Relaxed surfaces of Ba2MnWO6 (Fm-3m)

Miller indices refer to the conventional cell with roughly a = 8.3 Å. A slab's termination, or an adsorbate's site, needn't be the most stable one. Unless it was free, the lattice is the bulk crystal's, which may come from another functional.

A (110) slab with CO added as an adsorbate (12 Ba, 1 C, 6 Mn, 37 O and 6 W atoms), relaxed in r2SCAN+U with the first 16 atoms held:
62
Lattice="10.0707 0 0 -3.3569 9.4948 0 0 0 24.3399" pbc="T T F"
O 7.517 3.521 6.73
O 0.804 8.268 6.73
O 5.88 1.204 6.768
O -0.833 5.951 6.768
W 6.711 2.378 7.844
W -0.004 7.126 7.844
Ba 3.524 1.068 8.048
O 8.353 1.22 8.036
O 5.069 3.54 8.037
Ba -0.178 3.685 8.047
Ba 6.881 5.814 8.047
O 1.639 5.967 8.037
O -1.644 8.287 8.036
Ba 3.179 8.432 8.047
Mn 3.328 4.716 8.318
Mn 6.685 9.463 8.318
O 5.903 1.238 9.396
O 0.977 1.385 9.365
O 7.489 3.483 9.39
O -0.808 5.984 9.396
O 4.328 6.132 9.384
O 0.777 8.229 9.39
O 2.508 3.554 9.714
O 5.863 8.307 9.72
O 3.205 1.233 10.925
Ba 8.205 1.265 10.924
W 1.636 2.323 10.916
O 0.086 3.437 10.918
Ba 5.158 3.426 10.918
Mn 8.372 4.723 10.923
Ba 1.502 6.011 10.919
O 6.571 5.994 10.93
W 4.998 7.079 10.928
Ba -1.551 8.165 10.923
O 3.449 8.199 10.935
Mn 1.653 9.473 10.924
O 0.769 1.097 12.111
O 4.133 5.852 12.122
O 5.878 1.235 12.438
O -0.804 5.957 12.437
O 2.307 3.275 12.476
O 7.473 3.47 12.457
O 5.673 8.033 12.489
O 0.771 8.21 12.459
Mn 3.299 4.676 13.538
Mn 6.668 9.441 13.553
Ba 3.477 1.027 13.787
O 8.298 1.176 13.799
O 5.038 3.515 13.813
Ba -0.199 3.625 13.79
Ba 6.859 5.78 13.786
O 1.624 5.929 13.813
O -1.668 8.222 13.798
Ba 3.152 8.404 13.787
W 6.663 2.347 13.998
W -0.019 7.07 13.999
O 5.836 1.175 15.078
O 7.492 3.478 15.11
O -0.85 5.901 15.078
O 0.767 8.227 15.113
C 0.525 0.717 15.781
O 0.206 0.26 16.764

A (110) slab with CO added as an adsorbate (12 Ba, 1 C, 6 Mn, 37 O and 6 W atoms), relaxed in r2SCAN+U with the first 16 atoms held:
62
Lattice="10.0707 0 0 -3.3569 9.4948 0 0 0 24.3399" pbc="T T F"
O 7.517 3.521 6.73
O 0.804 8.268 6.73
O 5.88 1.204 6.768
O -0.833 5.951 6.768
W 6.711 2.378 7.844
W -0.004 7.126 7.844
Ba 3.524 1.068 8.048
O 8.353 1.22 8.036
O 5.069 3.54 8.037
Ba -0.178 3.685 8.047
Ba 6.881 5.814 8.047
O 1.639 5.967 8.037
O -1.644 8.287 8.036
Ba 3.179 8.432 8.047
Mn 3.328 4.716 8.318
Mn 6.685 9.463 8.318
O 5.905 1.239 9.398
O 0.966 1.368 9.396
O 7.492 3.484 9.39
O -0.808 5.986 9.398
O 4.321 6.12 9.395
O 0.777 8.232 9.39
O 2.501 3.542 9.699
O 5.857 8.294 9.703
O 3.21 1.241 10.93
Ba 8.213 1.27 10.924
W 1.641 2.33 10.924
O 0.091 3.448 10.917
Ba 5.162 3.425 10.924
Mn 8.374 4.727 10.923
Ba 1.501 6.016 10.925
O 6.568 5.99 10.927
W 4.997 7.077 10.927
Ba -1.549 8.175 10.924
O 3.449 8.195 10.928
Mn 1.658 9.476 10.925
O 0.78 1.125 12.145
O 4.14 5.865 12.14
O 5.896 1.226 12.446
O -0.817 5.979 12.443
O 2.318 3.296 12.466
O 7.476 3.469 12.456
O 5.675 8.036 12.474
O 0.769 8.217 12.458
Mn 3.304 4.683 13.546
Mn 6.661 9.431 13.545
Ba 3.497 1.037 13.801
O 8.325 1.188 13.815
O 5.042 3.505 13.81
Ba -0.188 3.641 13.79
Ba 6.856 5.784 13.785
O 1.615 5.937 13.814
O -1.666 8.258 13.809
Ba 3.157 8.4 13.796
W 6.685 2.346 14.001
W -0.027 7.093 14
O 5.857 1.178 15.084
O 7.488 3.499 15.112
O -0.861 5.931 15.088
O 0.784 8.243 15.107
C -0.306 3.733 17.006
O -0.806 4.09 17.949

A (110) slab with CO added as an adsorbate (12 Ba, 1 C, 6 Mn, 37 O and 6 W atoms), relaxed in r2SCAN+U with the first 16 atoms held:
62
Lattice="10.0707 0 0 -3.3569 9.4948 0 0 0 24.3399" pbc="T T F"
O 7.517 3.521 6.73
O 0.804 8.268 6.73
O 5.88 1.204 6.768
O -0.833 5.951 6.768
W 6.711 2.378 7.844
W -0.004 7.126 7.844
Ba 3.524 1.068 8.048
O 8.353 1.22 8.036
O 5.069 3.54 8.037
Ba -0.178 3.685 8.047
Ba 6.881 5.814 8.047
O 1.639 5.967 8.037
O -1.644 8.287 8.036
Ba 3.179 8.432 8.047
Mn 3.328 4.716 8.318
Mn 6.685 9.463 8.318
O 5.909 1.239 9.398
O 0.951 1.352 9.435
O 7.495 3.483 9.389
O -0.81 5.989 9.397
O 4.295 6.082 9.442
O 0.775 8.235 9.388
O 2.486 3.53 9.67
O 5.831 8.257 9.658
O 3.227 1.268 10.933
Ba 8.228 1.263 10.926
W 1.647 2.341 10.932
Ba 5.172 3.424 10.934
O 0.106 3.467 10.931
Mn 8.373 4.728 10.922
Ba 1.491 6.026 10.924
O 6.554 5.974 10.93
W 4.996 7.078 10.932
Ba -1.559 8.185 10.926
O 3.437 8.178 10.926
Mn 1.661 9.478 10.922
O 0.814 1.159 12.18
O 4.16 5.9 12.221
O 5.94 1.194 12.443
O -0.858 5.999 12.437
O 5.701 8.079 12.422
O 0.735 8.25 12.445
O 2.35 3.341 12.458
O 7.524 3.448 12.451
Mn 3.287 4.711 13.559
Mn 6.677 9.44 13.563
Ba 3.511 1.039 13.781
O 8.367 1.169 13.821
O 5.118 3.454 13.779
Ba -0.194 3.666 13.791
Ba 6.86 5.781 13.776
O 1.547 5.981 13.777
O -1.693 8.279 13.81
Ba 3.153 8.39 13.785
W 6.727 2.32 14.007
W -0.047 7.11 14
O 5.891 1.159 15.092
O 7.526 3.485 15.109
O -0.882 5.948 15.084
O 0.764 8.268 15.101
C 3.769 4.496 15.732
O 4.178 4.23 16.749

A (110) slab with H2O added as an adsorbate (12 Ba, 2 H, 6 Mn, 37 O and 6 W atoms), relaxed in r2SCAN+U with the first 16 atoms held:
63
Lattice="10.0707 0 0 -3.3569 9.4948 0 0 0 24.3399" pbc="T T F"
O 7.517 3.521 6.73
O 0.804 8.268 6.73
O 5.88 1.204 6.768
O -0.833 5.951 6.768
W 6.711 2.378 7.844
W -0.004 7.126 7.844
Ba 3.524 1.068 8.048
O 8.353 1.22 8.036
O 5.069 3.54 8.037
Ba -0.178 3.685 8.047
Ba 6.881 5.814 8.047
O 1.639 5.967 8.037
O -1.644 8.287 8.036
Ba 3.179 8.432 8.047
Mn 3.328 4.716 8.318
Mn 6.685 9.463 8.318
O 5.908 1.238 9.4
O 0.951 1.367 9.402
O 7.49 3.485 9.39
O -0.808 5.986 9.399
O 4.319 6.113 9.406
O 0.778 8.229 9.393
O 2.482 3.542 9.68
O 5.853 8.288 9.696
O 3.213 1.246 10.898
Ba 8.217 1.269 10.925
W 1.641 2.332 10.919
O 0.087 3.441 10.93
Ba 5.163 3.427 10.925
Mn 8.374 4.726 10.926
Ba 1.503 6.013 10.927
O 6.572 5.993 10.93
W 4.999 7.078 10.929
Ba -1.549 8.172 10.923
O 3.448 8.194 10.931
Mn 1.659 9.477 10.927
O 0.808 1.124 12.16
O 4.152 5.871 12.155
O 5.904 1.228 12.449
O 2.335 3.308 12.444
O -0.808 5.976 12.443
O 7.483 3.47 12.456
O 5.682 8.045 12.468
O 0.773 8.215 12.47
Mn 6.664 9.431 13.548
Mn 3.307 4.685 13.551
Ba 3.458 1.061 13.775
O 8.333 1.19 13.809
O 5.053 3.505 13.812
Ba -0.191 3.639 13.81
Ba 6.853 5.779 13.795
O 1.617 5.928 13.812
O -1.661 8.242 13.818
Ba 3.153 8.398 13.792
W 6.689 2.345 13.999
W -0.031 7.084 14
O 5.88 1.175 15.106
O 7.502 3.498 15.1
O -0.855 5.911 15.076
O 0.79 8.211 15.141
H 3.59 0.011 16.432
O 3.453 0.967 16.583
H 4.37 1.286 16.576

A (110) slab with H2O added as an adsorbate (12 Ba, 2 H, 6 Mn, 37 O and 6 W atoms), relaxed in r2SCAN+U with the first 16 atoms held:
63
Lattice="10.0707 0 0 -3.3569 9.4948 0 0 0 24.3399" pbc="T T F"
O 7.517 3.521 6.73
O 0.804 8.268 6.73
O 5.88 1.204 6.768
O -0.833 5.951 6.768
W 6.711 2.378 7.844
W -0.004 7.126 7.844
Ba 3.524 1.068 8.048
O 8.353 1.22 8.036
O 5.069 3.54 8.037
Ba -0.178 3.685 8.047
Ba 6.881 5.814 8.047
O 1.639 5.967 8.037
O -1.644 8.287 8.036
Ba 3.179 8.432 8.047
Mn 3.328 4.716 8.318
Mn 6.685 9.463 8.318
O 0.971 1.406 9.315
O 5.9 1.231 9.395
O 7.482 3.486 9.392
O -0.806 5.982 9.406
O 4.316 6.121 9.426
O 0.783 8.216 9.4
O 2.493 3.535 9.673
O 5.851 8.301 9.71
O 3.18 1.202 10.896
Ba 8.187 1.272 10.911
W 1.624 2.307 10.9
O 0.077 3.436 10.915
Ba 5.149 3.424 10.898
Mn 8.379 4.705 10.94
Ba 1.54 5.982 10.857
O 6.589 6.01 10.942
Ba -1.55 8.16 10.928
Mn 1.639 9.473 10.934
W 5.017 7.093 10.961
O 3.448 8.201 10.965
O 0.745 1.066 12.045
O 4.152 5.866 12.155
O 5.823 1.244 12.419
O 2.312 3.277 12.418
O 7.44 3.489 12.453
O -0.782 6.006 12.466
O 0.751 8.14 12.497
O 5.695 8.053 12.498
Mn 3.366 4.6 13.516
Mn 9.965 0.074 13.623
O 8.18 1.188 13.744
O 5.01 3.501 13.813
Ba 6.883 5.74 13.804
Ba 3.198 8.457 13.779
Ba 3.408 1.011 13.867
Ba -0.206 3.444 13.883
O 1.743 5.844 13.871
W 6.614 2.336 13.989
W 0.192 6.869 13.982
O -1.767 8.155 14.004
H -1.668 8.4 14.933
O 0.927 1.27 15.031
O 5.793 1.162 15.077
O 7.446 3.465 15.11
O -0.784 5.822 15.071
O 0.719 8.168 15.104
H 0.685 1.194 15.958

A (110) slab (12 Ba, 6 Mn, 36 O and 6 W atoms), relaxed in r2SCAN+U with the first 16 atoms held:
60
Lattice="10.0707 0 0 -3.3569 9.4948 0 0 0 24.3399" pbc="T T F"
O 7.517 3.521 6.73
O 0.804 8.268 6.73
O 5.88 1.204 6.768
O -0.833 5.951 6.768
W 6.711 2.378 7.844
W -0.004 7.126 7.844
Ba 3.524 1.068 8.048
O 8.353 1.22 8.036
O 5.069 3.54 8.037
Ba -0.178 3.685 8.047
Ba 6.881 5.814 8.047
O 1.639 5.967 8.037
O -1.644 8.287 8.036
Ba 3.179 8.432 8.047
Mn 3.328 4.716 8.318
Mn 6.685 9.463 8.318
O 5.906 1.238 9.398
O 0.958 1.364 9.407
O 7.49 3.483 9.391
O -0.809 5.986 9.398
O 4.315 6.111 9.405
O 0.777 8.231 9.391
O 2.491 3.539 9.689
O 5.848 8.285 9.689
O 3.213 1.245 10.927
Ba 8.215 1.268 10.923
W 1.641 2.33 10.927
O 0.09 3.448 10.929
Ba 5.163 3.427 10.925
Mn 8.372 4.727 10.923
Ba 1.501 6.015 10.924
O 6.568 5.99 10.927
W 4.997 7.077 10.926
Ba -1.55 8.173 10.924
O 3.446 8.193 10.929
Mn 1.658 9.475 10.923
O 0.792 1.126 12.156
O 4.147 5.873 12.155
O 5.899 1.227 12.442
O -0.819 5.977 12.444
O 2.325 3.301 12.462
O 7.481 3.468 12.455
O 5.681 8.046 12.461
O 0.763 8.218 12.455
Mn 3.304 4.685 13.546
Mn 6.66 9.432 13.546
Ba 3.496 1.032 13.791
O 8.33 1.185 13.812
O 5.047 3.504 13.812
Ba -0.202 3.646 13.793
Ba 6.855 5.782 13.792
O 1.613 5.935 13.812
O -1.671 8.252 13.814
Ba 3.156 8.396 13.792
W 6.684 2.344 14.002
W -0.03 7.091 14.003
O 5.86 1.173 15.083
O 7.499 3.493 15.104
O -0.856 5.922 15.084
O 0.784 8.243 15.104
